Relaxed point defects in LiNbO2 (P63/mmc)

Each is one defect in a periodic cell, named by the atoms that it adds and removes. Nearby atoms may have rearranged, and its site needn't be the most stable one. Unless it was free, the lattice is the bulk crystal's, which may come from another functional.

One interstitial Nb atom (Li24Nb25O48, charge +1, atomic moments summing to 1.8 μB), loosely relaxed in r2SCAN:
97
Lattice="8.7097 5.0286 0 0 10.0571 0 0 0 10.4366" pbc="T T T"
O 8.454 6.846 1.038
O 3.141 1.83 1.074
O 1.433 8.936 1.077
O 1.456 4.168 1.244
O 2.909 6.666 1.25
O 5.774 6.712 1.249
O 4.361 9.214 1.235
O 7.235 9.239 1.25
O 5.843 11.743 1.249
O 7.278 14.252 1.244
O 4.391 4.211 1.251
O -0.001 6.659 1.25
Nb 1.45 0.837 1.417
Nb 2.944 3.352 2.588
Nb 1.456 5.827 2.588
Nb 4.354 5.866 2.588
Nb 7.249 5.904 2.588
Nb 0.017 8.339 2.588
Nb 2.901 8.36 2.589
Nb 5.789 8.389 2.588
Nb 8.67 8.362 2.588
Nb 4.369 10.903 2.588
Nb 7.258 10.893 2.588
Nb 5.843 13.423 2.588
Nb 1.45 0.838 3.759
O 1.456 4.168 3.932
O 4.391 4.211 3.925
O -0.001 6.659 3.927
O 2.91 6.666 3.927
O 5.774 6.712 3.927
O 4.361 9.214 3.942
O 7.235 9.239 3.927
O 5.842 11.743 3.927
O 7.278 14.252 3.933
O 3.141 1.83 4.102
O 8.455 6.847 4.138
O 1.433 8.937 4.1
Li 4.448 2.567 5.238
Li 5.764 5.049 5.185
Li 2.939 5.054 5.186
Li 1.451 7.437 5.237
Li 4.357 7.492 5.183
Li 7.158 7.6 5.246
Li 5.851 10.077 5.184
Li 8.669 10.082 5.185
Li 7.255 12.526 5.185
Li 1.438 2.876 5.378
Li 8.392 4.862 5.375
Li 3.226 9.871 5.366
O 1.453 0.839 6.45
O 2.905 3.379 6.477
O 5.804 3.357 6.462
O 1.447 5.869 6.462
O 4.35 5.87 6.461
O 7.229 5.863 6.48
O 2.915 8.365 6.477
O 5.801 8.385 6.462
O 8.699 8.41 6.48
O 4.375 10.893 6.477
O 7.254 10.899 6.461
O 8.689 13.396 6.478
Nb 0 1.678 7.806
Nb 2.903 1.679 7.807
Nb 1.449 4.215 7.807
Nb 4.353 4.198 7.807
Nb 7.237 4.182 7.807
Nb 2.905 6.704 7.807
Nb 5.797 6.706 7.807
Nb 1.45 9.223 7.807
Nb 4.369 9.212 7.807
Nb 7.254 9.229 7.807
Nb 5.808 11.734 7.807
Nb 8.702 11.731 7.807
O 2.905 3.379 9.137
O 7.229 5.864 9.132
O 2.916 8.366 9.138
O 8.699 8.409 9.133
O 4.376 10.893 9.137
O 8.689 13.396 9.136
O 1.452 0.84 9.164
O 5.805 3.357 9.151
O 1.447 5.868 9.153
O 4.35 5.87 9.153
O 5.801 8.385 9.151
O 7.254 10.899 9.153
Li 1.438 2.876 10.236
Li 8.389 4.864 10.239
Li 3.228 9.872 10.248
Li 2.941 5.053 10.428
Li 5.762 5.051 10.428
Li 1.453 7.436 10.377
Li 4.355 7.493 10.43
Li 7.156 7.6 10.368
Li 5.854 10.08 10.428
Li 8.669 10.081 10.428
Li 7.257 12.528 10.428
Li 4.449 12.624 10.376

One interstitial Nb atom (Li24Nb25O48, charge +3, atomic moments summing to 1.8 μB), loosely relaxed in r2SCAN:
97
Lattice="8.7097 5.0286 0 0 10.0571 0 0 0 10.4366" pbc="T T T"
Nb 0.036 0.077 0.002
Li 1.625 2.615 0.02
Li 3.013 5.082 0.007
Li 5.663 5.153 -0.001
Li 1.535 7.463 -0.001
Li 4.343 7.554 0.002
Li 7.222 7.736 0.008
Li 3.018 10.096 0.006
Li 7.356 10.883 0.372
O 1.519 9.228 1.245
O 2.946 1.719 1.278
O 0.034 1.822 1.28
O 1.513 4.234 1.302
O 4.397 4.231 1.28
O 7.261 4.221 1.256
O 0.007 6.725 1.312
O 2.938 6.744 1.284
O 5.848 6.761 1.284
O 4.382 9.257 1.286
O 7.301 9.313 1.314
O 5.902 11.755 1.284
Nb 1.495 0.896 2.634
Nb 2.95 3.4 2.632
Nb 5.835 3.4 2.637
Nb 1.495 5.912 2.643
Nb 4.39 5.914 2.625
Nb 7.289 5.935 2.639
Nb 2.947 8.425 2.628
Nb 5.839 8.434 2.638
Nb 4.395 10.941 2.63
Nb 0.042 3.42 2.655
Nb 0.037 8.42 2.652
Nb 7.295 10.945 2.738
O 0.043 1.726 3.965
O 2.942 1.72 3.96
O 1.501 4.239 3.974
O 4.398 4.239 3.959
O 7.295 4.249 3.963
O 0.061 6.767 4.004
O 2.948 6.756 3.959
O 5.841 6.752 3.961
O 7.293 9.248 4.003
O 1.491 9.273 3.957
O 4.385 9.263 3.963
O 5.82 11.797 3.993
Li 0.033 0.06 5.221
Li 1.49 2.561 5.22
Li 4.386 2.568 5.22
Li 0.045 5.072 5.243
Li 2.94 5.083 5.221
Li 5.832 5.086 5.22
Li 1.484 7.595 5.228
Li 4.377 7.591 5.222
Li 7.281 7.596 5.227
Li 2.927 10.112 5.217
Li 5.814 10.099 5.239
Li 7.284 12.644 5.241
O 1.472 0.892 6.483
O 0.021 3.406 6.473
O 2.928 3.404 6.474
O 5.823 3.418 6.467
O 1.478 5.92 6.477
O 4.374 5.928 6.479
O 7.275 5.927 6.48
O 0.021 8.439 6.475
O 2.916 8.435 6.478
O 5.82 8.43 6.477
O 7.277 10.948 6.466
O 4.366 10.952 6.472
Nb 0.02 1.743 7.799
Nb 2.936 1.736 7.807
Nb 1.482 4.241 7.799
Nb 7.269 4.244 7.794
Nb 4.372 4.251 7.808
Nb 0.022 6.747 7.793
Nb 2.926 6.758 7.815
Nb 5.813 6.767 7.813
Nb 1.476 9.263 7.807
Nb 4.37 9.271 7.803
Nb 7.274 9.272 7.8
Nb 5.818 11.793 7.792
O 5.814 3.425 9.147
O 7.265 10.957 9.097
O 1.518 0.93 9.195
O 0.026 3.406 9.154
O 2.93 3.412 9.155
O 1.478 5.907 9.153
O 4.368 5.929 9.16
O 7.238 5.956 9.193
O 0.003 8.363 9.173
O 2.918 8.44 9.16
O 5.816 8.444 9.158
O 4.373 10.952 9.153
Li 4.358 2.571 10.429
Li 0.454 4.842 10.352
Li 5.483 9.932 10.353
Li 7.096 12.899 10.365

One interstitial Nb atom (Li24Nb25O48, charge +5), loosely relaxed in r2SCAN:
97
Lattice="8.7097 5.0286 0 0 10.0571 0 0 0 10.4366" pbc="T T T"
Li 1.62 2.653 0.02
Li 2.966 5.07 0.005
Li 5.577 5.329 0.021
Li 1.607 7.408 0.021
Li 4.345 7.632 0.004
Li 7.187 7.757 0.005
Li 3.116 10.086 0.012
Li 7.601 11.54 0.17
Li 6.471 13.183 0.162
O 0.059 1.738 1.191
O 1.517 9.256 1.192
O 2.97 1.723 1.266
O 1.538 4.235 1.291
O 4.456 4.229 1.283
O 7.311 4.263 1.258
O 2.976 6.744 1.296
O 5.873 6.771 1.285
O 4.425 9.271 1.272
O 7.346 9.321 1.277
O 5.935 11.802 1.275
O 0.125 6.752 1.36
Nb 1.529 0.894 2.62
Nb 0.068 3.414 2.619
Nb 2.982 3.4 2.623
Nb 4.421 5.922 2.631
Nb 7.313 5.939 2.644
Nb 2.98 8.429 2.614
Nb 5.87 8.446 2.617
Nb 4.431 10.949 2.612
Nb 5.867 3.407 2.676
Nb 1.538 5.905 2.656
Nb 0.076 8.426 2.664
Nb 7.339 10.941 2.684
O 0.072 1.73 3.943
O 2.972 1.718 3.941
O 4.415 9.276 3.936
O 1.523 4.22 3.954
O 4.418 4.242 3.963
O 7.335 4.259 3.978
O 0.087 6.759 3.995
O 2.98 6.765 3.957
O 5.874 6.769 3.955
O 1.528 9.28 3.952
O 7.327 9.253 3.959
O 5.863 11.781 3.971
Li 0.041 0.047 5.231
Li 4.376 2.545 5.212
Li 1.479 2.559 5.213
Li 0.038 5.069 5.227
Li 2.94 5.066 5.218
Li 5.846 5.073 5.229
Li 1.495 7.585 5.233
Li 4.395 7.574 5.214
Li 7.293 7.583 5.216
Li 2.935 10.093 5.213
Li 5.825 10.091 5.212
Li 7.298 12.617 5.236
O 1.443 0.853 6.511
O 0.005 3.365 6.482
O 2.891 3.372 6.479
O 5.806 3.392 6.468
O 1.446 5.905 6.498
O 4.354 5.911 6.486
O 7.268 5.892 6.504
O 0.004 8.42 6.515
O 2.891 8.412 6.502
O 5.802 8.394 6.484
O 4.338 10.918 6.476
O 7.265 10.924 6.474
Nb 0.001 1.709 7.825
Nb 2.915 1.708 7.81
Nb 1.449 4.22 7.806
Nb 4.335 4.229 7.784
Nb 7.241 4.215 7.813
Nb 2.901 6.734 7.822
Nb 5.792 6.739 7.821
Nb 1.457 9.236 7.841
Nb 4.356 9.241 7.81
Nb 7.256 9.234 7.788
Nb 8.702 11.742 7.817
Nb 5.792 11.757 7.778
O 2.906 3.385 9.139
O 5.736 3.401 9.087
O 4.335 5.904 9.144
O 5.802 8.413 9.144
O 4.366 10.933 9.141
O 7.223 10.872 9.08
O 1.509 0.897 9.246
O 0.002 3.368 9.152
O 1.435 5.877 9.162
O 2.907 8.409 9.172
O 7.223 5.904 9.26
O 8.673 13.381 9.276
Nb 0.051 0.041 10.402
Li 4.208 2.524 10.386
Li 0.271 4.77 10.419
Li 5.734 10.017 10.393

One interstitial Nb atom (Li24Nb25O48, charge -1), loosely relaxed in r2SCAN:
97
Lattice="8.7097 5.0286 0 0 10.0571 0 0 0 10.4366" pbc="T T T"
Li 2.937 5.028 0.024
Li 5.782 5.061 0.024
Li 4.334 7.504 0.025
Li 5.819 10.087 0.026
Li 8.663 10.06 0.024
Li 7.271 12.534 0.022
O 3.177 1.836 1.045
O 8.442 6.862 1.041
O 1.452 8.907 1.041
O 1.452 4.186 1.223
O 4.397 4.225 1.236
O 7.264 4.195 1.224
O 2.908 6.655 1.237
O 5.761 6.724 1.235
O 4.353 9.222 1.227
O 7.22 9.251 1.235
O 8.702 11.682 1.235
O 5.854 11.757 1.238
Nb 1.457 10.896 1.48
Nb 2.937 3.333 2.59
Nb 5.841 3.376 2.591
Nb 1.449 5.828 2.59
Nb 4.353 5.87 2.589
Nb 7.258 5.909 2.588
Nb 0.036 8.364 2.586
Nb 2.866 8.365 2.589
Nb 5.777 8.399 2.588
Nb 8.675 8.361 2.59
Nb 4.349 10.939 2.59
Nb 7.254 10.897 2.589
Nb 1.454 0.839 3.695
O 4.397 4.224 3.943
O 2.908 6.655 3.94
O 5.761 6.724 3.942
O 4.352 9.222 3.95
O 7.22 9.251 3.941
O 8.702 11.683 3.942
O 5.854 11.757 3.941
O 1.452 4.186 3.953
O 7.265 4.195 3.954
O 3.176 1.836 4.135
O 8.443 6.862 4.134
O 1.452 8.908 4.134
Li 4.471 2.583 5.211
Li 2.939 5.031 5.152
Li 5.784 5.061 5.153
Li 1.451 7.411 5.21
Li 4.338 7.509 5.151
Li 7.144 7.608 5.211
Li 5.827 10.089 5.151
Li 8.671 10.062 5.152
Li 7.274 12.539 5.153
Li 1.448 2.824 5.336
Li 8.444 4.876 5.338
Li 3.171 9.9 5.334
O 2.903 3.376 6.483
O 5.806 3.352 6.468
O 1.449 5.865 6.466
O 4.353 5.866 6.464
O 7.235 5.855 6.481
O 2.922 8.366 6.481
O 5.804 8.381 6.466
O 8.706 8.405 6.482
O 1.452 10.894 6.471
O 4.375 10.884 6.482
O 7.255 10.894 6.464
O 8.688 13.395 6.481
Nb 0.001 1.674 7.807
Nb 1.452 4.208 7.807
Nb 4.354 4.195 7.807
Nb 7.242 4.181 7.807
Nb 2.908 6.701 7.806
Nb 5.802 6.7 7.806
Nb 1.452 9.219 7.806
Nb 4.372 9.208 7.807
Nb 7.258 9.223 7.806
Nb 2.904 11.732 7.807
Nb 5.811 11.728 7.807
Nb 8.704 11.729 7.806
O 1.45 0.837 9.143
O 2.904 3.376 9.132
O 5.806 3.352 9.147
O 1.45 5.865 9.145
O 4.354 5.867 9.149
O 7.235 5.857 9.131
O 2.923 8.365 9.131
O 5.804 8.381 9.146
O 8.705 8.405 9.13
O 4.375 10.884 9.132
O 7.256 10.894 9.149
O 8.689 13.394 9.13
Li 1.438 2.826 10.277
Li 3.167 9.892 10.278
Li 8.444 14.929 10.281
Li 4.466 2.583 10.401
Li 1.442 7.407 10.405
Li 7.139 7.606 10.403

One interstitial Nb atom (Li24Nb25O48, charge -3), loosely relaxed in r2SCAN:
97
Lattice="8.7097 5.0286 0 0 10.0571 0 0 0 10.4366" pbc="T T T"
Li 1.441 7.437 0.023
Li 4.33 7.546 0.04
Li 7.149 7.573 0.017
Li 8.708 10.037 0.042
Li 4.413 2.553 0.111
Li 2.922 4.946 0.074
Li 5.791 5.024 0.062
Li 5.77 10.103 0.076
Li 7.251 12.554 0.066
O 2.805 1.647 0.171
O 0.023 6.576 1.204
O 5.708 6.783 1.198
O 8.437 6.779 1.152
O 1.379 8.95 1.161
O 7.238 14.235 1.24
O 1.513 4.193 1.31
O 4.395 4.268 1.327
O 2.928 6.756 1.298
O 7.319 9.214 1.301
O 4.389 9.263 1.303
O 5.899 11.723 1.335
Nb 2.554 11.52 2.022
Nb 0.708 0.411 2.415
Nb 0.076 3.317 2.64
Nb 7.036 5.959 2.635
Nb 5.821 8.409 2.646
Nb 2.911 8.454 2.635
Nb 8.678 13.168 2.638
Nb 5.882 3.396 2.697
Nb 1.488 5.859 2.65
Nb 4.375 5.979 2.671
Nb 7.363 10.853 2.674
Nb 3.086 3.607 2.849
Nb 4.673 10.912 2.853
O 7.301 4.217 4.02
O 8.584 6.715 3.996
O 2.912 6.781 3.999
O 1.397 9.102 3.995
O 7.331 9.185 3.996
O 1.444 4.217 4.063
O 4.549 4.351 4.143
O 0.065 6.597 4.093
O 5.749 6.81 4.093
O 4.377 9.188 4.06
O 6.042 11.821 4.141
O 3.178 11.888 4.13
Li 1.538 2.429 5.11
Li 2.869 10.165 5.106
Li 0.043 4.991 5.225
Li 5.891 5.081 5.236
Li 1.464 7.542 5.192
Li 4.343 7.591 5.222
Li 7.266 7.554 5.192
Li 7.346 12.613 5.237
Li 8.705 15.081 5.157
Li 2.947 5.086 5.255
Li 5.88 10.061 5.258
Li 4.474 12.635 5.273
O 2.919 3.352 6.503
O 1.464 5.87 6.485
O 4.353 5.883 6.498
O 7.24 5.863 6.47
O 2.908 8.365 6.477
O 5.82 8.386 6.483
O 8.701 8.389 6.478
O 1.469 10.901 6.452
O 4.364 10.905 6.504
O 7.271 10.882 6.499
O 5.819 13.412 6.51
O 8.698 13.389 6.47
Nb 1.459 4.198 7.801
Nb 4.362 4.204 7.823
Nb 0.004 6.695 7.826
Nb 2.907 6.705 7.829
Nb 5.805 6.708 7.824
Nb 8.695 6.696 7.775
Nb 1.44 9.201 7.774
Nb 4.368 9.213 7.801
Nb 7.263 9.216 7.83
Nb 5.822 11.726 7.828
Nb 7.253 14.24 7.819
Nb 2.907 11.732 7.863
O 1.311 10.806 9.046
O 2.907 3.483 9.094
O 7.248 5.863 9.141
O 2.904 8.375 9.146
O 8.708 8.38 9.144
O 4.459 10.824 9.105
O 8.703 13.397 9.142
O 1.453 5.862 9.166
O 4.359 5.876 9.172
O 5.805 8.381 9.167
O 7.267 10.89 9.178
O 5.804 13.407 9.182
Li 2.92 9.888 10.331
Li 8.599 15.01 10.324
Li 1.245 2.582 10.372

One interstitial Nb atom (Li24Nb25O48, charge +2, atomic moments summing to 2.7 μB), loosely relaxed in r2SCAN:
97
Lattice="8.7097 5.0286 0 0 10.0571 0 0 0 10.4366" pbc="T T T"
Nb 0.038 0.077 0.011
Li 1.612 2.595 0.006
Li 3.016 5.082 0.009
Li 5.698 5.158 0.003
Li 1.531 7.484 0.003
Li 4.341 7.553 0.004
Li 7.227 7.713 0.005
Li 2.981 10.091 -0.001
Li 7.343 10.887 0.374
O 2.943 1.72 1.277
O 0.029 1.845 1.286
O 1.509 4.236 1.301
O 4.39 4.23 1.284
O 7.209 4.204 1.289
O 0 6.726 1.307
O 2.94 6.742 1.287
O 5.844 6.761 1.284
O 1.56 9.207 1.281
O 4.381 9.253 1.289
O 7.296 9.314 1.311
O 5.894 11.752 1.286
Nb 1.489 0.89 2.625
Nb 2.942 3.399 2.635
Nb 5.826 3.394 2.648
Nb 1.492 5.914 2.645
Nb 4.388 5.911 2.631
Nb 7.287 5.928 2.633
Nb 0.033 8.424 2.64
Nb 2.947 8.418 2.639
Nb 5.84 8.433 2.642
Nb 4.39 10.938 2.632
Nb 0.037 3.42 2.657
Nb 7.29 10.944 2.74
O 0.038 1.722 3.963
O 2.935 1.718 3.963
O 1.495 4.24 3.979
O 4.388 4.237 3.969
O 7.293 4.248 3.966
O 0.055 6.772 4.008
O 2.947 6.752 3.97
O 5.84 6.751 3.968
O 7.293 9.249 4.011
O 1.486 9.272 3.958
O 4.385 9.263 3.972
O 5.812 11.792 4.002
Li 0.034 0.061 5.219
Li 1.484 2.559 5.22
Li 4.384 2.569 5.22
Li 0.045 5.071 5.242
Li 2.937 5.083 5.221
Li 5.832 5.088 5.22
Li 1.48 7.598 5.227
Li 4.379 7.591 5.222
Li 7.286 7.594 5.227
Li 2.926 10.113 5.215
Li 5.816 10.099 5.238
Li 7.291 12.647 5.239
O 1.475 0.895 6.478
O 0.026 3.399 6.468
O 2.936 3.41 6.465
O 5.83 3.419 6.464
O 1.48 5.921 6.469
O 4.373 5.93 6.471
O 7.281 5.93 6.478
O 0.025 8.443 6.477
O 2.918 8.436 6.472
O 5.822 8.434 6.468
O 7.284 10.948 6.46
O 4.375 10.954 6.462
Nb 0.027 1.738 7.812
Nb 2.944 1.742 7.797
Nb 1.485 4.243 7.796
Nb 4.379 4.254 7.805
Nb 7.273 4.251 7.798
Nb 0.027 6.748 7.792
Nb 2.927 6.759 7.813
Nb 5.813 6.77 7.805
Nb 1.479 9.274 7.811
Nb 4.373 9.275 7.799
Nb 7.28 9.271 7.797
Nb 5.826 11.792 7.79
O 5.819 3.421 9.148
O 7.271 10.954 9.097
O 1.565 0.945 9.16
O 0.032 3.405 9.157
O 2.937 3.415 9.153
O 1.482 5.909 9.157
O 4.37 5.93 9.162
O 7.203 5.967 9.158
O 0.006 8.349 9.165
O 2.923 8.441 9.16
O 5.817 8.444 9.157
O 4.38 10.953 9.151
Li 4.359 2.571 10.43
Li 0.451 4.844 10.351
Li 5.473 9.926 10.353
Li 7.114 12.919 10.376

One interstitial Nb atom (Li24Nb25O48, charge +4, atomic moments summing to 0.9 μB), loosely relaxed in r2SCAN:
97
Lattice="8.7097 5.0286 0 0 10.0571 0 0 0 10.4366" pbc="T T T"
Li 1.638 2.632 0.013
Li 3.015 5.079 0.005
Li 5.646 5.15 0.011
Li 4.345 7.555 0.002
Li 7.198 7.77 0.01
Li 7.356 10.872 0.371
O 0.035 1.779 1.235
O 7.258 4.227 1.243
O 1.492 9.253 1.196
O 2.945 1.719 1.277
O 1.506 4.227 1.3
O 4.39 4.229 1.285
O 0.002 6.721 1.308
O 2.932 6.741 1.283
O 5.841 6.761 1.284
O 4.376 9.257 1.285
O 7.293 9.308 1.315
O 5.897 11.753 1.285
Nb 1.491 0.894 2.629
Nb 0.032 3.412 2.642
Nb 2.945 3.397 2.63
Nb 5.83 3.398 2.634
Nb 1.488 5.906 2.639
Nb 4.382 5.914 2.624
Nb 7.275 5.929 2.636
Nb 0.026 8.416 2.641
Nb 2.938 8.42 2.616
Nb 5.83 8.434 2.637
Nb 4.39 10.94 2.626
Nb 7.291 10.941 2.737
O 1.482 9.271 3.944
O 0.036 1.721 3.954
O 2.939 1.718 3.952
O 1.492 4.229 3.964
O 4.392 4.238 3.953
O 7.292 4.246 3.956
O 0.057 6.767 3.997
O 2.939 6.757 3.951
O 5.837 6.75 3.956
O 7.291 9.242 3.994
O 4.372 9.263 3.953
O 5.817 11.796 3.987
Li 0.031 0.058 5.222
Li 1.485 2.562 5.221
Li 4.386 2.569 5.22
Li 0.045 5.07 5.243
Li 2.939 5.082 5.221
Li 5.831 5.088 5.222
Li 1.482 7.595 5.225
Li 4.376 7.591 5.221
Li 7.283 7.595 5.229
Li 2.927 10.107 5.216
Li 5.815 10.099 5.24
Li 7.288 12.642 5.241
O 1.476 0.893 6.49
O 0.026 3.405 6.482
O 2.931 3.405 6.479
O 5.829 3.42 6.475
O 1.481 5.925 6.483
O 4.386 5.93 6.488
O 7.286 5.93 6.494
O 0.028 8.445 6.487
O 2.921 8.438 6.483
O 5.831 8.429 6.485
O 4.373 10.953 6.477
O 7.287 10.957 6.475
Nb 0.032 1.745 7.812
Nb 2.943 1.737 7.809
Nb 1.487 4.246 7.801
Nb 7.276 4.248 7.801
Nb 4.377 4.253 7.81
Nb 0.033 6.754 7.804
Nb 2.933 6.759 7.816
Nb 5.823 6.771 7.825
Nb 1.489 9.267 7.813
Nb 4.379 9.272 7.803
Nb 7.283 9.279 7.804
Nb 5.824 11.795 7.795
O 5.816 3.425 9.147
O 4.38 10.955 9.149
O 7.273 10.964 9.098
O 1.525 0.927 9.208
O 0.032 3.41 9.158
O 2.937 3.413 9.151
O 1.485 5.91 9.152
O 4.373 5.929 9.161
O 7.259 5.942 9.245
O 0.006 8.398 9.218
O 2.925 8.441 9.16
O 5.821 8.448 9.159
Nb 0.035 0.079 10.432
Li 4.356 2.571 10.428
Li 0.456 4.851 10.351
Li 1.556 7.433 10.434
Li 5.478 9.937 10.358
Li 3.033 10.101 10.433
Li 7.067 12.881 10.383

One interstitial Nb atom (Li24Nb25O48, charge -2, atomic moments summing to 1 μB), loosely relaxed in r2SCAN:
97
Lattice="8.7097 5.0286 0 0 10.0571 0 0 0 10.4366" pbc="T T T"
Li 2.951 5.08 0.048
Li 4.409 7.482 0.012
Li 7.269 7.512 0.028
Li 1.434 7.568 0.028
Li 5.889 10.072 0.049
Li 8.69 10.13 0.012
Li 5.839 5.045 0.051
Li 0.022 10.068 0.087
Li 7.293 12.589 0.053
Li 4.574 12.696 0.122
O 0.015 6.685 1.242
O 5.796 6.721 1.244
O 1.483 4.229 1.276
O 4.378 4.244 1.327
O 2.92 6.736 1.271
O 8.649 6.666 1.342
O 1.393 9.189 1.343
O 4.407 9.222 1.273
O 7.297 9.215 1.267
O 5.872 11.723 1.327
O 7.231 14.228 1.31
Nb 2.501 11.47 1.452
Nb 0.027 3.362 2.63
Nb 1.464 5.889 2.625
Nb 4.373 5.903 2.645
Nb 2.928 8.398 2.63
Nb 5.834 8.377 2.623
Nb 7.305 10.894 2.647
Nb 7.185 5.876 2.685
Nb 8.685 13.335 2.689
Nb 5.813 13.411 2.695
Nb 2.946 3.484 2.766
Nb 4.505 10.86 2.77
Nb 1.023 0.59 3.098
O 1.402 4.242 4.027
O 0.023 6.657 4.016
O 2.927 6.71 3.969
O 5.776 6.739 4.011
O 4.379 9.144 4.027
O 7.278 9.234 3.967
O 2.937 11.748 4.049
O 4.45 4.259 4.073
O 8.556 6.9 4.132
O 1.542 8.987 4.134
O 5.921 11.783 4.077
O 7.21 14.218 4.062
Li 5.795 5.02 5.247
Li 2.929 5.059 5.216
Li 1.473 7.461 5.24
Li 4.345 7.538 5.205
Li 7.2 7.599 5.238
Li 8.704 10.048 5.206
Li 5.852 10.061 5.219
Li 7.25 12.563 5.248
Li 1.471 2.543 5.268
Li 2.937 10.059 5.267
Li 4.347 12.565 5.278
Li 8.523 14.975 5.337
O 1.443 5.88 6.449
O 5.817 8.364 6.445
O 2.902 3.312 6.512
O 7.227 5.84 6.474
O 4.345 5.863 6.468
O 2.899 8.36 6.472
O 8.69 8.387 6.47
O 1.457 10.895 6.479
O 4.319 10.912 6.512
O 7.252 10.888 6.468
O 5.795 13.402 6.517
O 8.672 13.393 6.476
Nb 1.433 4.227 7.775
Nb 4.342 4.207 7.827
Nb 2.896 6.708 7.811
Nb 5.801 6.691 7.809
Nb 8.679 6.687 7.796
Nb 1.422 9.196 7.798
Nb 4.381 9.177 7.774
Nb 7.259 9.208 7.81
Nb 5.816 11.711 7.826
Nb 8.697 11.732 7.81
Nb 7.234 14.232 7.847
Nb 2.875 11.715 7.943
O 1.22 0.704 9.091
O 2.848 3.676 9.111
O 1.422 5.893 9.144
O 5.817 8.34 9.144
O 8.689 8.395 9.149
O 4.614 10.682 9.113
O 5.793 3.344 9.198
O 4.357 5.888 9.165
O 7.23 5.867 9.167
O 2.906 8.354 9.151
O 7.279 10.885 9.164
O 8.696 13.384 9.169
O 2.966 1.712 10.112
Li 1.437 2.962 10.223
Li 3.318 9.815 10.21

One interstitial Nb atom (Li24Nb25O48, charge -4, atomic moments summing to 0.9 μB), loosely relaxed in r2SCAN:
97
Lattice="8.7097 5.0286 0 0 10.0571 0 0 0 10.4366" pbc="T T T"
Li 1.436 7.429 0.029
Li 7.151 7.566 0.026
Li 4.415 2.554 0.132
Li 0 4.999 0.057
Li 2.926 4.956 0.087
Li 5.798 5.027 0.075
Li 4.326 7.551 0.057
Li 5.762 10.102 0.088
Li 7.256 12.559 0.077
O 2.808 1.634 0.168
O 8.452 6.77 1.12
O 1.358 8.959 1.099
O 0.021 6.578 1.195
O 5.72 6.774 1.179
O 7.22 14.219 1.226
O 1.504 4.189 1.298
O 4.401 4.274 1.3
O 2.923 6.761 1.284
O 7.314 9.21 1.293
O 4.381 9.261 1.285
O 5.906 11.719 1.315
Nb 2.567 11.533 2.028
Nb 0.734 10.476 2.459
Nb 0.066 3.296 2.633
Nb 1.485 5.864 2.646
Nb 7.053 5.942 2.635
Nb 5.812 8.4 2.639
Nb 2.871 8.486 2.628
Nb 8.678 13.182 2.637
Nb 4.38 5.986 2.665
Nb 7.365 10.855 2.671
Nb 5.876 13.448 2.7
Nb 3.095 3.633 2.843
Nb 4.68 10.924 2.847
O 8.582 6.726 4.035
O 2.907 6.787 4.002
O 7.326 9.183 3.992
O 7.29 14.264 4.043
O 3.19 1.85 4.136
O 1.438 4.212 4.064
O 0.065 6.597 4.094
O 5.758 6.804 4.099
O 1.392 9.092 4.054
O 4.383 9.191 4.067
O 4.547 4.355 4.161
O 6.046 11.815 4.161
Li 1.538 2.43 5.089
Li 2.867 10.171 5.085
Li 0.042 4.984 5.21
Li 2.951 5.093 5.239
Li 5.897 5.088 5.225
Li 1.47 7.532 5.186
Li 4.337 7.595 5.202
Li 7.261 7.558 5.183
Li 5.877 10.059 5.241
Li 7.356 12.616 5.226
Li 8.703 15.079 5.15
Li 4.488 2.59 5.261
O 2.919 3.351 6.508
O 1.464 5.87 6.483
O 4.352 5.883 6.498
O 7.239 5.861 6.472
O 2.91 8.363 6.481
O 5.821 8.385 6.484
O 8.701 8.391 6.481
O 1.471 10.904 6.455
O 4.363 10.905 6.508
O 7.272 10.879 6.499
O 5.818 13.413 6.514
O 8.695 13.387 6.473
Nb 1.46 4.201 7.802
Nb 4.362 4.205 7.825
Nb 0.003 6.695 7.825
Nb 2.907 6.702 7.829
Nb 5.805 6.704 7.824
Nb 8.694 6.693 7.774
Nb 1.435 9.202 7.773
Nb 4.37 9.212 7.801
Nb 7.264 9.215 7.831
Nb 5.823 11.726 7.827
Nb 7.254 14.24 7.82
Nb 2.908 11.731 7.868
O 1.309 10.807 9.043
O 0 3.351 9.142
O 2.905 3.484 9.098
O 7.248 5.861 9.138
O 2.904 8.375 9.14
O 4.465 10.823 9.102
O 8.7 13.396 9.137
O 1.452 5.862 9.166
O 4.358 5.877 9.172
O 5.806 8.378 9.165
O 7.268 10.888 9.176
O 5.805 13.406 9.179
Li 1.241 2.571 10.382
Li 2.889 9.865 10.359
Li 8.626 15.014 10.375
